Relaxed surfaces of NbTe2 (P-3m1)

Miller indices refer to the conventional cell with roughly a = 3.7 Å, c = 6.8 Å. A slab's termination, or an adsorbate's site, needn't be the most stable one. Unless it was free, the lattice is the bulk crystal's, which may come from another functional.

A (0001) slab (2 Nb and 4 Te atoms), relaxed in r2SCAN+D4:
6
Lattice="3.7024 0 0 -1.8512 3.2064 0 0 0 25.375" pbc="T T F"
Te 1.851 1.069 7.4
Nb 0 0 9.227
Te 0 2.138 11.03
Te 1.851 1.069 14.345
Nb 0 0 16.148
Te 0 2.138 17.974
